Relaxed structures from a DFT study of PCl3 adsorbed on bare C54-TiSi2(001)

They can include metastable forms and reference structures, such as a clean host or a free molecule. Learned potentials proposed many of the starting structures, and made any amorphous part.

A slab (3 Cl, 1 P, 64 Si and 32 Ti atoms), relaxed in r2SCAN+rVV10 with the first 48 atoms held:
100
Lattice="12.5473 0 0 -1.763 12.492 0 0 0 27" pbc="T T F"
Si 4.962 0.254 5
Ti 2.242 0.781 5
Si 12.07 1.307 5
Si 9.447 1.816 5
Ti 6.727 2.342 5
Si 4.008 2.869 5
Si 1.384 3.377 5
Ti 11.212 3.904 5
Si 8.493 4.43 5
Si 5.869 4.939 5
Ti 3.15 5.465 5
Si 0.43 5.992 5
Si 10.354 6.5 5
Ti 7.635 7.027 5
Si 4.915 7.553 5
Si 2.292 8.062 5
Ti -0.428 8.588 5
Si 9.4 9.115 5
Si 6.776 9.623 5
Ti 4.057 10.15 5
Si 1.337 10.676 5
Si -1.286 11.184 5
Ti 8.542 11.711 5
Si 5.822 12.238 5
Ti 0 0 7.127
Si 9.828 0.527 7.127
Si 7.204 1.035 7.127
Ti 4.485 1.562 7.127
Si 1.765 2.088 7.127
Si 11.689 2.596 7.127
Ti 8.97 3.123 7.127
Si 6.25 3.65 7.127
Si 3.627 4.158 7.127
Ti 0.907 4.684 7.127
Si 10.735 5.211 7.127
Si 8.112 5.719 7.127
Ti 5.392 6.246 7.127
Si 2.673 6.773 7.127
Si 0.049 7.281 7.127
Ti 9.877 7.808 7.127
Si 7.157 8.334 7.127
Si 4.534 8.842 7.127
Ti 1.815 9.369 7.127
Si -0.905 9.896 7.127
Si 9.019 10.404 7.127
Ti 6.299 10.931 7.127
Si 3.58 11.457 7.127
Si 0.956 11.965 7.127
Si 0.91 1.073 9.235
Si 5.424 2.606 9.246
Ti 7.182 4.682 9.235
Si 4.478 5.197 9.239
Si 1.835 5.725 9.249
Si 0.879 8.338 9.242
Si 2.731 10.392 9.249
Si 3.571 0.553 9.256
Ti 10.756 1.572 9.283
Si 8.035 2.105 9.318
Ti 2.696 3.138 9.306
Si -0.033 3.667 9.258
Si 9.911 4.142 9.294
Ti -0.874 6.244 9.256
Si 8.943 6.759 9.276
Si 6.324 7.26 9.311
Ti 3.584 7.799 9.312
Si 10.794 8.834 9.302
Ti 8.096 9.345 9.307
Si 5.394 9.831 9.262
Si 9.851 11.473 9.323
Si 7.215 11.974 9.305
Ti 6.252 0.014 9.351
Ti 0.038 10.93 9.374
Si 1.419 0.03 11.338
Si 4.108 6.335 11.319
Si 4.904 10.952 11.322
Ti 2.276 11.723 11.325
Si 11.442 0.373 11.408
Si 5.872 1.485 11.435
Si 3.323 1.743 11.406
Ti 0.525 2.415 11.376
Si 10.246 2.908 11.411
Si 7.599 3.44 11.413
Ti 4.949 3.913 11.382
Si 2.172 4.575 11.369
Si -0.408 4.902 11.37
Ti 9.437 5.451 11.435
Si 6.751 5.941 11.401
Ti 1.34 7.035 11.363
Si 11.229 7.554 11.395
Si 8.637 7.933 11.38
Si 2.961 9.223 11.368
Si 0.408 9.456 11.443
Si 7.384 10.638 11.368
Ti 8.529 0.768 11.519
Ti 10.289 10.146 11.505
Ti 5.796 8.523 11.572
P 8.547 11.708 12.921
Cl 6.983 0.761 13.491
Cl -0.723 10.208 13.489
Cl 5.748 8.483 13.832

A slab (3 Cl, 1 P, 64 Si and 32 Ti atoms), relaxed in r2SCAN+rVV10 with the first 48 atoms held:
100
Lattice="12.5473 0 0 -1.763 12.492 0 0 0 27" pbc="T T F"
Si 4.962 0.254 5
Ti 2.242 0.781 5
Si 12.07 1.307 5
Si 9.447 1.816 5
Ti 6.727 2.342 5
Si 4.008 2.869 5
Si 1.384 3.377 5
Ti 11.212 3.904 5
Si 8.493 4.43 5
Si 5.869 4.939 5
Ti 3.15 5.465 5
Si 0.43 5.992 5
Si 10.354 6.5 5
Ti 7.635 7.027 5
Si 4.915 7.553 5
Si 2.292 8.062 5
Ti -0.428 8.588 5
Si 9.4 9.115 5
Si 6.776 9.623 5
Ti 4.057 10.15 5
Si 1.337 10.676 5
Si -1.286 11.184 5
Ti 8.542 11.711 5
Si 5.822 12.238 5
Ti 0 0 7.127
Si 9.828 0.527 7.127
Si 7.204 1.035 7.127
Ti 4.485 1.562 7.127
Si 1.765 2.088 7.127
Si 11.689 2.596 7.127
Ti 8.97 3.123 7.127
Si 6.25 3.65 7.127
Si 3.627 4.158 7.127
Ti 0.907 4.684 7.127
Si 10.735 5.211 7.127
Si 8.112 5.719 7.127
Ti 5.392 6.246 7.127
Si 2.673 6.773 7.127
Si 0.049 7.281 7.127
Ti 9.877 7.808 7.127
Si 7.157 8.334 7.127
Si 4.534 8.842 7.127
Ti 1.815 9.369 7.127
Si -0.905 9.896 7.127
Si 9.019 10.404 7.127
Ti 6.299 10.931 7.127
Si 3.58 11.457 7.127
Si 0.956 11.965 7.127
Ti 11.653 6.262 9.233
Si 0.895 8.307 9.25
Ti 8.084 9.369 9.245
Si 9.887 11.412 9.246
Ti 4.523 12.487 9.248
Si 3.546 0.539 9.262
Si 0.921 1.039 9.275
Si 8.069 2.053 9.269
Si 5.431 2.535 9.285
Ti 2.693 3.126 9.306
Si -0.041 3.711 9.287
Si 9.857 4.196 9.265
Si 4.477 5.179 9.268
Si 1.844 5.704 9.271
Si 8.926 6.829 9.283
Si 6.3 7.318 9.262
Ti 3.606 7.8 9.345
Si 10.815 8.804 9.286
Si 5.357 9.94 9.299
Si 2.739 10.423 9.257
Ti 0.027 10.927 9.332
Si 7.245 11.915 9.3
Ti 10.765 1.568 9.358
Ti 7.17 4.679 9.362
Si 11.273 0.005 11.359
Ti 8.581 0.723 11.403
Si 3.218 1.727 11.368
Ti 0.355 2.371 11.372
Si 7.779 3.18 11.395
Si 10.328 3.152 11.426
Ti 5.01 3.839 11.372
Si 2.022 4.463 11.418
Ti 9.353 5.537 11.39
Si 6.638 6.205 11.391
Si 4.114 6.27 11.407
Ti 1.41 7.016 11.394
Si 11.239 7.462 11.441
Ti 5.781 8.635 11.402
Si 3.093 9.29 11.374
Si 0.556 9.446 11.365
Ti 10.422 10.111 11.4
Ti 2.194 11.711 11.398
Si -0.511 12.428 11.435
Si 5.847 1.183 11.468
Si -0.498 5.112 11.479
Si 8.532 8.183 11.458
Si 7.685 10.534 11.482
Si 4.913 11.316 11.477
P 0.33 2.357 13.821
Cl 11.514 1.087 14.77
Cl 2.03 1.767 14.864
Cl -0.086 4.077 14.893

A slab (3 Cl, 1 P, 64 Si and 32 Ti atoms), relaxed in r2SCAN+rVV10 with the first 48 atoms held:
100
Lattice="12.5473 0 0 -1.763 12.492 0 0 0 27" pbc="T T F"
Si 4.962 0.254 5
Ti 2.242 0.781 5
Si 12.07 1.307 5
Si 9.447 1.816 5
Ti 6.727 2.342 5
Si 4.008 2.869 5
Si 1.384 3.377 5
Ti 11.212 3.904 5
Si 8.493 4.43 5
Si 5.869 4.939 5
Ti 3.15 5.465 5
Si 0.43 5.992 5
Si 10.354 6.5 5
Ti 7.635 7.027 5
Si 4.915 7.553 5
Si 2.292 8.062 5
Ti -0.428 8.588 5
Si 9.4 9.115 5
Si 6.776 9.623 5
Ti 4.057 10.15 5
Si 1.337 10.676 5
Si -1.286 11.184 5
Ti 8.542 11.711 5
Si 5.822 12.238 5
Ti 0 0 7.127
Si 9.828 0.527 7.127
Si 7.204 1.035 7.127
Ti 4.485 1.562 7.127
Si 1.765 2.088 7.127
Si 11.689 2.596 7.127
Ti 8.97 3.123 7.127
Si 6.25 3.65 7.127
Si 3.627 4.158 7.127
Ti 0.907 4.684 7.127
Si 10.735 5.211 7.127
Si 8.112 5.719 7.127
Ti 5.392 6.246 7.127
Si 2.673 6.773 7.127
Si 0.049 7.281 7.127
Ti 9.877 7.808 7.127
Si 7.157 8.334 7.127
Si 4.534 8.842 7.127
Ti 1.815 9.369 7.127
Si -0.905 9.896 7.127
Si 9.019 10.404 7.127
Ti 6.299 10.931 7.127
Si 3.58 11.457 7.127
Si 0.956 11.965 7.127
Si 3.55 0.535 9.242
Si 5.403 2.583 9.249
Si 1.82 5.754 9.233
Si 6.332 7.291 9.245
Ti 8.09 9.366 9.234
Si 5.385 9.883 9.24
Si 2.742 10.409 9.248
Si 0.913 1.034 9.294
Ti 10.764 1.538 9.308
Si 8.064 2.023 9.263
Si -0.029 3.669 9.322
Si 9.884 4.17 9.306
Si 4.48 5.235 9.257
Ti 11.662 6.257 9.281
Si 8.941 6.792 9.322
Ti 3.606 7.821 9.309
Si 0.878 8.344 9.253
Si 10.819 8.824 9.296
Ti 0.033 10.929 9.269
Si 9.851 11.442 9.273
Si 7.231 11.943 9.313
Ti 4.491 12.484 9.309
Ti 2.708 3.123 9.371
Ti 7.161 4.697 9.351
Si 7.575 3.143 11.325
Ti 4.951 3.913 11.326
Si 2.324 4.705 11.335
Si 5.017 11.027 11.321
Si 11.298 0.119 11.376
Si 5.634 1.41 11.368
Si 3.084 1.656 11.446
Si 10.054 2.835 11.368
Si -0.201 5.065 11.409
Si 6.777 6.171 11.429
Si 4.229 6.42 11.408
Ti 1.442 7.093 11.373
Si 11.151 7.587 11.416
Si 8.503 8.137 11.418
Ti 5.853 8.599 11.381
Si 3.083 9.267 11.369
Si 0.506 9.552 11.362
Ti 10.347 10.136 11.431
Si 7.661 10.614 11.406
Ti 2.238 11.719 11.358
Si -0.428 12.278 11.385
Ti 0.411 2.345 11.501
Ti 9.434 5.453 11.523
Ti 8.47 0.715 11.573
P 11.222 3.899 12.921
Cl 1.957 2.413 13.486
Cl 7.91 5.453 13.498
Cl 8.439 0.677 13.833

A slab (3 Cl, 1 P, 64 Si and 32 Ti atoms), relaxed in rev-vdW-DF2 with the first 48 atoms held:
100
Lattice="12.6175 0 0 -1.7729 12.5619 0 0 0 27.1512" pbc="T T F"
Si 4.99 0.255 5.028
Ti 2.255 0.785 5.028
Si 12.138 1.314 5.028
Si 9.5 1.826 5.028
Ti 6.765 2.355 5.028
Si 4.03 2.885 5.028
Si 1.392 3.396 5.028
Ti 11.275 3.926 5.028
Si 8.541 4.455 5.028
Si 5.902 4.967 5.028
Ti 3.168 5.496 5.028
Si 0.432 6.026 5.028
Si 10.412 6.536 5.028
Ti 7.678 7.066 5.028
Si 4.942 7.595 5.028
Si 2.305 8.107 5.028
Ti -0.43 8.636 5.028
Si 9.453 9.166 5.028
Si 6.814 9.677 5.028
Ti 4.08 10.207 5.028
Si 1.344 10.736 5.028
Si -1.293 11.247 5.028
Ti 8.59 11.777 5.028
Si 5.855 12.306 5.028
Ti 0 0 7.167
Si 9.883 0.53 7.167
Si 7.244 1.041 7.167
Ti 4.51 1.571 7.167
Si 1.775 2.1 7.167
Si 11.755 2.611 7.167
Ti 9.02 3.141 7.167
Si 6.285 3.67 7.167
Si 3.647 4.181 7.167
Ti 0.912 4.71 7.167
Si 10.795 5.24 7.167
Si 8.157 5.751 7.167
Ti 5.422 6.281 7.167
Si 2.688 6.811 7.167
Si 0.049 7.322 7.167
Ti 9.932 7.852 7.167
Si 7.197 8.381 7.167
Si 4.559 8.892 7.167
Ti 1.825 9.421 7.167
Si -0.91 9.951 7.167
Si 9.069 10.462 7.167
Ti 6.334 10.992 7.167
Si 3.6 11.521 7.167
Si 0.961 12.032 7.167
Si 3.574 0.543 9.316
Si 0.921 1.039 9.321
Si 8.118 2.072 9.323
Si 5.454 2.555 9.334
Si -0.035 3.731 9.331
Si 9.907 4.215 9.317
Si 4.505 5.211 9.32
Si 1.848 5.736 9.323
Ti 11.72 6.296 9.285
Si 8.982 6.864 9.332
Si 6.332 7.351 9.315
Si 0.906 8.36 9.304
Si 10.868 8.857 9.334
Ti 8.129 9.421 9.298
Si 5.394 9.993 9.349
Si 2.749 10.476 9.311
Si 9.946 11.483 9.299
Si 7.277 11.985 9.349
Ti 4.546 12.558 9.3
Ti 10.825 1.576 9.404
Ti 2.706 3.144 9.357
Ti 7.211 4.705 9.406
Ti 3.627 7.843 9.39
Ti 0.028 10.988 9.376
Si 11.335 0.026 11.427
Si 3.219 1.74 11.442
Ti 0.369 2.379 11.413
Ti 5.027 3.866 11.43
Ti 9.413 5.562 11.444
Ti 1.409 7.057 11.447
Si 3.115 9.324 11.445
Si 0.553 9.517 11.435
Ti 2.217 11.777 11.449
Ti 8.623 0.734 11.456
Si 5.873 1.214 11.524
Si 7.812 3.216 11.463
Si 10.396 3.153 11.488
Si 2.04 4.482 11.492
Si -0.494 5.133 11.547
Si 6.681 6.216 11.456
Si 4.126 6.32 11.471
Si 11.29 7.515 11.502
Si 8.593 8.218 11.521
Ti 5.816 8.672 11.455
Ti 10.472 10.175 11.452
Si 7.704 10.601 11.543
Si 4.961 11.373 11.536
Si -0.508 12.481 11.498
P 0.277 2.329 13.855
Cl 11.432 1.087 14.764
Cl 1.931 1.641 14.955
Cl -0.106 4.06 14.96

A slab (3 Cl, 1 P, 64 Si and 32 Ti atoms), relaxed in vdW-DF2 with the first 48 atoms held:
100
Lattice="12.8861 0 0 -1.8106 12.8293 0 0 0 27.729" pbc="T T F"
Si 5.096 0.261 5.135
Ti 2.303 0.802 5.135
Si 12.396 1.342 5.135
Si 9.702 1.865 5.135
Ti 6.909 2.405 5.135
Si 4.116 2.946 5.135
Si 1.421 3.468 5.135
Ti 11.515 4.009 5.135
Si 8.722 4.55 5.135
Si 6.028 5.072 5.135
Ti 3.235 5.613 5.135
Si 0.442 6.154 5.135
Si 10.634 6.676 5.135
Ti 7.841 7.217 5.135
Si 5.048 7.757 5.135
Si 2.354 8.28 5.135
Ti -0.44 8.82 5.135
Si 9.654 9.361 5.135
Si 6.959 9.883 5.135
Ti 4.166 10.424 5.135
Si 1.373 10.964 5.135
Si -1.321 11.486 5.135
Ti 8.773 12.027 5.135
Si 5.979 12.568 5.135
Ti 0 0 7.319
Si 10.093 0.541 7.319
Si 7.399 1.063 7.319
Ti 4.606 1.604 7.319
Si 1.813 2.144 7.319
Si 12.005 2.666 7.319
Ti 9.212 3.207 7.319
Si 6.419 3.749 7.319
Si 3.725 4.27 7.319
Ti 0.931 4.811 7.319
Si 11.025 5.352 7.319
Si 8.331 5.873 7.319
Ti 5.538 6.415 7.319
Si 2.745 6.956 7.319
Si 0.05 7.478 7.319
Ti 10.144 8.019 7.319
Si 7.35 8.559 7.319
Si 4.656 9.081 7.319
Ti 1.864 9.622 7.319
Si -0.929 10.163 7.319
Si 9.262 10.685 7.319
Ti 6.469 11.226 7.319
Si 3.677 11.766 7.319
Si 0.982 12.288 7.319
Si 5.568 2.62 9.401
Si 3.643 0.575 9.482
Si 0.91 1.061 9.541
Ti 11.04 1.587 9.501
Si 8.236 2.241 9.497
Si -0.031 3.713 9.462
Si 10.228 4.223 9.548
Si 4.692 5.247 9.468
Si 1.858 5.873 9.461
Si 0.931 8.596 9.481
Si 11.079 9.034 9.486
Si 2.841 10.621 9.488
Ti 0.022 11.229 9.543
Si 10.207 11.764 9.493
Si 7.273 12.353 9.472
Ti 4.602 12.828 9.531
Ti 2.802 3.224 9.581
Ti 7.359 4.869 9.556
Ti -0.853 6.368 9.592
Si 9.17 6.998 9.572
Si 6.559 7.484 9.558
Ti 3.738 7.92 9.64
Ti 8.302 9.649 9.62
Si 5.516 10.237 9.551
Si 8.735 12.225 11.384
Ti 8.426 0.922 11.591
Si 3.294 1.664 11.649
Ti 5.393 3.736 11.585
Si 1.032 4.681 11.591
Si 3.479 5.625 11.582
Ti 1.39 7.25 11.601
Ti 10.705 10.433 11.623
Ti 2.124 11.941 11.555
Ti 0.188 2.334 11.653
Si 10.448 2.908 11.707
Ti 9.85 5.589 11.658
Si 5.965 6.337 11.693
Si 11.619 8.005 11.69
Ti 6.023 8.948 11.671
Si 3.178 9.499 11.667
Si 0.622 9.726 11.661
Si -0.584 12.782 11.724
Si 8.116 3.574 11.764
Si 9.007 8.063 11.845
Si 4.881 11.457 11.909
Si 5.794 0.812 12.148
Si 8.191 10.123 12.533
Si -0.682 5.984 12.711
P 0.122 2.087 14.254
Cl 11.785 0.531 15.019
Cl 1.96 1.631 15.232
Cl 12.356 3.67 15.505

A slab (3 Cl, 1 P, 64 Si and 32 Ti atoms), relaxed in optB88-vdW with the first 48 atoms held:
100
Lattice="12.6778 0 0 -1.7814 12.6219 0 0 0 27.2808" pbc="T T F"
Si 5.014 0.257 5.052
Ti 2.265 0.789 5.052
Si 12.195 1.321 5.052
Si 9.545 1.835 5.052
Ti 6.797 2.366 5.052
Si 4.05 2.899 5.052
Si 1.398 3.412 5.052
Ti 11.329 3.945 5.052
Si 8.581 4.476 5.052
Si 5.93 4.99 5.052
Ti 3.183 5.522 5.052
Si 0.434 6.054 5.052
Si 10.462 6.568 5.052
Ti 7.714 7.1 5.052
Si 4.966 7.632 5.052
Si 2.316 8.146 5.052
Ti -0.433 8.677 5.052
Si 9.498 9.21 5.052
Si 6.847 9.723 5.052
Ti 4.099 10.256 5.052
Si 1.351 10.787 5.052
Si -1.299 11.3 5.052
Ti 8.631 11.833 5.052
Si 5.883 12.365 5.052
Ti 0 0 7.201
Si 9.93 0.532 7.201
Si 7.279 1.046 7.201
Ti 4.532 1.578 7.201
Si 1.783 2.11 7.201
Si 11.811 2.623 7.201
Ti 9.063 3.156 7.201
Si 6.315 3.688 7.201
Si 3.665 4.201 7.201
Ti 0.916 4.733 7.201
Si 10.847 5.265 7.201
Si 8.196 5.779 7.201
Ti 5.448 6.311 7.201
Si 2.701 6.843 7.201
Si 0.049 7.357 7.201
Ti 9.98 7.889 7.201
Si 7.231 8.421 7.201
Si 4.581 8.934 7.201
Ti 1.834 9.466 7.201
Si -0.914 9.999 7.201
Si 9.113 10.512 7.201
Ti 6.364 11.045 7.201
Si 3.617 11.576 7.201
Si 0.966 12.089 7.201
Si 3.584 0.552 9.346
Ti 11.776 6.332 9.323
Si 0.913 8.403 9.341
Ti 8.169 9.462 9.336
Si 2.763 10.523 9.346
Si 9.998 11.543 9.336
Ti 4.573 12.617 9.34
Si 0.924 1.047 9.362
Ti 10.879 1.586 9.437
Si 8.165 2.075 9.37
Si 5.491 2.553 9.363
Ti 2.719 3.158 9.406
Si -0.033 3.745 9.368
Si 9.947 4.234 9.359
Si 4.531 5.229 9.363
Si 1.859 5.762 9.357
Si 9.02 6.904 9.363
Si 6.361 7.39 9.361
Ti 3.646 7.873 9.442
Si 10.921 8.894 9.362
Si 5.425 10.042 9.391
Ti 0.027 11.042 9.432
Si 7.31 12.038 9.393
Ti 7.245 4.727 9.472
Ti 8.64 0.707 11.497
Si 3.286 1.731 11.476
Ti 0.347 2.385 11.46
Si 7.921 3.211 11.523
Si 10.491 3.212 11.548
Ti 5.098 3.871 11.45
Si 1.93 4.513 11.543
Ti 9.45 5.599 11.47
Si 4.103 6.281 11.532
Si 6.658 6.276 11.518
Ti 1.419 7.091 11.471
Si 11.338 7.6 11.54
Ti 5.867 8.742 11.489
Si 3.162 9.403 11.486
Si 0.601 9.544 11.487
Ti 10.554 10.232 11.472
Ti 2.193 11.824 11.47
Si -0.558 12.566 11.546
Si 9.557 12.618 11.469
Si 5.868 1.216 11.596
Si 8.671 8.233 11.574
Si 4.905 11.507 11.649
Si -0.55 5.264 11.65
Si 7.83 10.56 11.654
P 0.313 2.372 13.909
Cl 11.655 1.039 14.878
Cl 2.063 1.829 14.959
Cl -0.155 4.093 15.009

The free adsorbate (3 Cl and 1 P atoms), relaxed in optB88-vdW:
4
pbc="F F F"
P 0.057 -0.35 0.619
Cl -1.378 -1.022 -0.725
Cl 1.736 -0.299 -0.603
Cl -0.415 1.671 0.709

A slab (3 Cl, 1 P, 64 Si and 32 Ti atoms), relaxed in rev-vdW-DF2 with the first 48 atoms held:
100
Lattice="12.6175 0 0 -1.7729 12.5619 0 0 0 27.1512" pbc="T T F"
Si 4.99 0.255 5.028
Ti 2.255 0.785 5.028
Si 12.138 1.314 5.028
Si 9.5 1.826 5.028
Ti 6.765 2.355 5.028
Si 4.03 2.885 5.028
Si 1.392 3.396 5.028
Ti 11.275 3.926 5.028
Si 8.541 4.455 5.028
Si 5.902 4.967 5.028
Ti 3.168 5.496 5.028
Si 0.432 6.026 5.028
Si 10.412 6.536 5.028
Ti 7.678 7.066 5.028
Si 4.942 7.595 5.028
Si 2.305 8.107 5.028
Ti -0.43 8.636 5.028
Si 9.453 9.166 5.028
Si 6.814 9.677 5.028
Ti 4.08 10.207 5.028
Si 1.344 10.736 5.028
Si -1.293 11.247 5.028
Ti 8.59 11.777 5.028
Si 5.855 12.306 5.028
Ti 0 0 7.167
Si 9.883 0.53 7.167
Si 7.244 1.041 7.167
Ti 4.51 1.571 7.167
Si 1.775 2.1 7.167
Si 11.755 2.611 7.167
Ti 9.02 3.141 7.167
Si 6.285 3.67 7.167
Si 3.647 4.181 7.167
Ti 0.912 4.71 7.167
Si 10.795 5.24 7.167
Si 8.157 5.751 7.167
Ti 5.422 6.281 7.167
Si 2.688 6.811 7.167
Si 0.049 7.322 7.167
Ti 9.932 7.852 7.167
Si 7.197 8.381 7.167
Si 4.559 8.892 7.167
Ti 1.825 9.421 7.167
Si -0.91 9.951 7.167
Si 9.069 10.462 7.167
Ti 6.334 10.992 7.167
Si 3.6 11.521 7.167
Si 0.961 12.032 7.167
Si 3.588 0.521 9.311
Si 5.429 2.64 9.309
Si -0.008 3.624 9.315
Si 9.935 4.185 9.296
Ti 7.236 4.72 9.29
Si 9.026 6.815 9.306
Si 6.388 7.286 9.333
Ti 3.634 7.848 9.333
Si 10.86 8.9 9.289
Ti 8.133 9.427 9.342
Si 5.434 9.92 9.293
Si 2.766 10.418 9.337
Ti 0.037 10.985 9.287
Si 9.928 11.516 9.289
Si 7.234 12.066 9.335
Ti 6.3 0.005 9.39
Si 0.921 1.023 9.358
Ti 10.806 1.566 9.364
Si 8.077 2.13 9.365
Ti 2.71 3.122 9.359
Si 4.471 5.268 9.353
Si 1.843 5.782 9.369
Ti 11.728 6.291 9.382
Si 0.894 8.377 9.374
Si 11.336 0.096 11.391
Si 5.768 1.489 11.429
Si 3.185 1.658 11.43
Si 10.178 3.001 11.406
Si 2.017 4.43 11.436
Si -0.479 4.766 11.406
Ti 9.471 5.49 11.43
Si 11.2 7.761 11.417
Si 8.63 7.989 11.434
Ti 6.015 8.658 11.441
Ti 10.376 10.213 11.428
Si 7.638 10.87 11.432
Si 5.027 11.044 11.404
Ti 2.287 11.746 11.439
Si 7.604 3.494 11.502
Ti 4.913 3.95 11.478
Si 6.809 5.969 11.521
Si 4.362 6.666 11.492
Si 3.052 9.172 11.488
Si 0.433 9.717 11.475
Si -0.429 12.246 11.463
Ti 8.529 0.81 11.614
Ti 0.409 2.303 11.609
Ti 1.329 7.043 11.639
P 3.291 5.405 12.989
Cl 0.256 7.011 13.726
Cl 8.495 0.821 13.87
Cl 0.336 2.243 13.865

A slab (3 Cl, 1 P, 64 Si and 32 Ti atoms), relaxed in vdW-DF2 with the first 48 atoms held:
100
Lattice="12.8861 0 0 -1.8106 12.8293 0 0 0 27.729" pbc="T T F"
Si 5.096 0.261 5.135
Ti 2.303 0.802 5.135
Si 12.396 1.342 5.135
Si 9.702 1.865 5.135
Ti 6.909 2.405 5.135
Si 4.116 2.946 5.135
Si 1.421 3.468 5.135
Ti 11.515 4.009 5.135
Si 8.722 4.55 5.135
Si 6.028 5.072 5.135
Ti 3.235 5.613 5.135
Si 0.442 6.154 5.135
Si 10.634 6.676 5.135
Ti 7.841 7.217 5.135
Si 5.048 7.757 5.135
Si 2.354 8.28 5.135
Ti -0.44 8.82 5.135
Si 9.654 9.361 5.135
Si 6.959 9.883 5.135
Ti 4.166 10.424 5.135
Si 1.373 10.964 5.135
Si -1.321 11.486 5.135
Ti 8.773 12.027 5.135
Si 5.979 12.568 5.135
Ti 0 0 7.319
Si 10.093 0.541 7.319
Si 7.399 1.063 7.319
Ti 4.606 1.604 7.319
Si 1.813 2.144 7.319
Si 12.005 2.666 7.319
Ti 9.212 3.207 7.319
Si 6.419 3.749 7.319
Si 3.725 4.27 7.319
Ti 0.931 4.811 7.319
Si 11.025 5.352 7.319
Si 8.331 5.873 7.319
Ti 5.538 6.415 7.319
Si 2.745 6.956 7.319
Si 0.05 7.478 7.319
Ti 10.144 8.019 7.319
Si 7.35 8.559 7.319
Si 4.656 9.081 7.319
Ti 1.864 9.622 7.319
Si -0.929 10.163 7.319
Si 9.262 10.685 7.319
Ti 6.469 11.226 7.319
Si 3.677 11.766 7.319
Si 0.982 12.288 7.319
Si 3.643 0.579 9.492
Si 0.905 1.077 9.502
Ti 11.014 1.633 9.523
Si 8.141 2.103 9.484
Si 5.592 2.69 9.541
Ti 2.772 3.197 9.524
Si -0.067 3.681 9.549
Si 10.218 4.283 9.478
Si 1.906 5.925 9.547
Si 9.217 6.996 9.483
Si 6.486 7.459 9.462
Ti 3.689 8.044 9.522
Si 0.808 8.49 9.509
Si 11.151 9.104 9.512
Ti 8.295 9.649 9.515
Si 5.505 10.141 9.504
Si 2.858 10.687 9.5
Si 10.142 11.822 9.505
Si 7.387 12.348 9.512
Ti 6.41 0.001 9.609
Ti 7.432 4.763 9.569
Si 4.589 5.431 9.572
Ti 11.96 6.419 9.59
Ti 0.071 11.164 9.564
Si 9.239 3.14 11.397
Si 1.953 9.487 11.431
Si 11.509 0.198 11.619
Si 3.276 1.715 11.646
Si 1.992 4.563 11.608
Ti 9.67 5.676 11.618
Ti 6.231 8.872 11.612
Ti 10.556 10.47 11.642
Si 7.703 11.141 11.615
Ti 2.281 12.072 11.632
Si -0.506 12.699 11.613
Si 5.783 1.529 11.718
Ti 4.987 4.039 11.687
Si -0.616 4.764 11.665
Si 6.981 6.386 11.657
Si 4.412 6.907 11.746
Si 11.297 7.958 11.685
Si 8.84 8.184 11.656
Si 4.944 11.147 11.664
Ti 8.613 0.698 11.856
Ti 0.525 2.367 11.877
Ti 1.282 7.051 11.915
Si 7.466 4.303 12.571
Si 0.137 10.661 12.58
P 3.383 5.483 13.169
Cl 8.442 0.757 14.139
Cl 0.518 7.261 14.107
Cl 0.423 2.316 14.168

A slab (3 Cl, 1 P, 64 Si and 32 Ti atoms), relaxed in optB88-vdW with the first 48 atoms held:
100
Lattice="12.6778 0 0 -1.7814 12.6219 0 0 0 27.2808" pbc="T T F"
Si 5.014 0.257 5.052
Ti 2.265 0.789 5.052
Si 12.195 1.321 5.052
Si 9.545 1.835 5.052
Ti 6.797 2.366 5.052
Si 4.05 2.899 5.052
Si 1.398 3.412 5.052
Ti 11.329 3.945 5.052
Si 8.581 4.476 5.052
Si 5.93 4.99 5.052
Ti 3.183 5.522 5.052
Si 0.434 6.054 5.052
Si 10.462 6.568 5.052
Ti 7.714 7.1 5.052
Si 4.966 7.632 5.052
Si 2.316 8.146 5.052
Ti -0.433 8.677 5.052
Si 9.498 9.21 5.052
Si 6.847 9.723 5.052
Ti 4.099 10.256 5.052
Si 1.351 10.787 5.052
Si -1.299 11.3 5.052
Ti 8.631 11.833 5.052
Si 5.883 12.365 5.052
Ti 0 0 7.201
Si 9.93 0.532 7.201
Si 7.279 1.046 7.201
Ti 4.532 1.578 7.201
Si 1.783 2.11 7.201
Si 11.811 2.623 7.201
Ti 9.063 3.156 7.201
Si 6.315 3.688 7.201
Si 3.665 4.201 7.201
Ti 0.916 4.733 7.201
Si 10.847 5.265 7.201
Si 8.196 5.779 7.201
Ti 5.448 6.311 7.201
Si 2.701 6.843 7.201
Si 0.049 7.357 7.201
Ti 9.98 7.889 7.201
Si 7.231 8.421 7.201
Si 4.581 8.934 7.201
Ti 1.834 9.466 7.201
Si -0.914 9.999 7.201
Si 9.113 10.512 7.201
Ti 6.364 11.045 7.201
Si 3.617 11.576 7.201
Si 0.966 12.089 7.201
Si 3.606 0.527 9.349
Si 5.456 2.65 9.345
Si 9.986 4.199 9.334
Ti 7.275 4.741 9.32
Si 9.074 6.847 9.343
Si 10.91 8.944 9.325
Si 5.463 9.967 9.332
Ti 0.035 11.039 9.318
Si 9.975 11.576 9.328
Ti 6.33 0.003 9.44
Si 0.926 1.026 9.401
Ti 10.858 1.576 9.408
Si 8.115 2.144 9.41
Ti 2.721 3.136 9.406
Si -0.007 3.64 9.356
Si 4.488 5.296 9.395
Si 1.856 5.819 9.418
Ti -0.893 6.321 9.426
Si 6.42 7.31 9.371
Ti 3.656 7.883 9.38
Si 0.895 8.422 9.425
Ti 8.169 9.476 9.391
Si 2.777 10.461 9.375
Si 7.262 12.132 9.373
Si 11.401 0.093 11.437
Si 5.797 1.505 11.474
Si 3.221 1.655 11.476
Si 10.211 3.019 11.454
Ti 4.94 3.963 11.513
Si 2.021 4.47 11.485
Si -0.483 4.769 11.455
Ti 9.521 5.515 11.463
Si 11.217 7.807 11.452
Si 8.671 8.005 11.481
Ti 6.065 8.694 11.471
Si 3.011 9.219 11.533
Si 0.417 9.794 11.528
Ti 10.421 10.266 11.464
Si 7.657 10.956 11.474
Si 5.035 11.064 11.455
Ti 2.296 11.8 11.47
Si -0.424 12.296 11.511
Si 7.632 3.543 11.562
Si 6.856 5.958 11.583
Si 4.427 6.686 11.553
Ti 8.567 0.82 11.661
Ti 0.425 2.314 11.655
Ti 1.311 7.084 11.705
P 3.334 5.415 13.03
Cl 0.388 7.116 13.836
Cl 8.523 0.838 13.923
Cl 0.375 2.245 13.916
